Relaxed point defects in Th7Co4Ge3Si6 (P-6)

Each is one defect in a periodic cell, named by the atoms that it adds and removes. Nearby atoms may have rearranged, and its site needn't be the most stable one. Unless it was free, the lattice is the bulk crystal's, which may come from another functional.

One interstitial He atom (Co12Ge9HeSi18Th21, net moment 0.1 μB), relaxed in r2SCAN with the lattice free:
61
Lattice="-5.395 -9.3444 0 10.7899 0.0001 0 0 0 12.3123" pbc="T T T"
Si -0.708 -8.348 -0.001
Co 1.601 -8.023 0.008
Ge 6.071 -7.186 0.005
Co -2.364 -6.676 0.009
Si 2.221 -5.753 -0.001
Si -1.49 -4.514 -0.001
Co 0.785 -3.916 0.008
Co 5.402 -3.09 0.013
Ge 1.521 -1.621 0.006
Ge 8.616 -0.463 0.005
Th -2.995 -8.762 2.049
Th 3.723 -7.527 2.049
Th -0.706 -2.326 2.049
Th 0.007 -6.205 2.056
Th 6.933 -4.891 2.055
Th 3.078 -3.515 2.055
Th 6.196 -0.864 2.055
Si -0.723 -8.351 4.104
Co 1.595 -8.036 4.104
Ge 6.065 -7.2 4.104
Co -2.372 -6.664 4.104
Si 2.231 -5.765 4.104
Si 4.612 -5.221 4.104
Si -1.486 -4.499 4.104
Co 0.8 -3.915 4.104
Co 5.402 -3.09 4.104
Si 7.643 -2.709 4.104
Ge 1.512 -1.609 4.104
Si 3.952 -1.34 4.104
Ge 8.631 -0.462 4.104
Th -2.995 -8.762 6.16
Th 3.723 -7.527 6.16
Th 0.007 -6.205 6.152
Th 6.933 -4.891 6.154
Th 3.078 -3.515 6.153
Th -0.706 -2.326 6.16
Th 6.196 -0.864 6.154
Si -0.708 -8.348 8.209
Co 1.601 -8.023 8.2
Ge 6.071 -7.186 8.203
Co -2.364 -6.676 8.2
Si 2.221 -5.753 8.209
Si 4.611 -5.213 8.21
Si -1.49 -4.514 8.209
Co 0.785 -3.916 8.2
Co 5.402 -3.09 8.195
Si 7.636 -2.715 8.21
Ge 1.521 -1.621 8.203
Si 3.96 -1.343 8.21
Ge 8.616 -0.463 8.203
He 5.403 -9.32 10.26
Th -2.947 -8.751 10.26
Th 3.69 -7.491 10.26
Th 0.008 -6.205 10.26
Th 6.935 -4.896 10.26
Th 3.072 -3.515 10.26
Th -0.72 -2.373 10.26
Th 6.2 -0.86 10.26
Si 4.611 -5.213 12.311
Si 7.636 -2.715 12.311
Si 3.96 -1.343 12.311
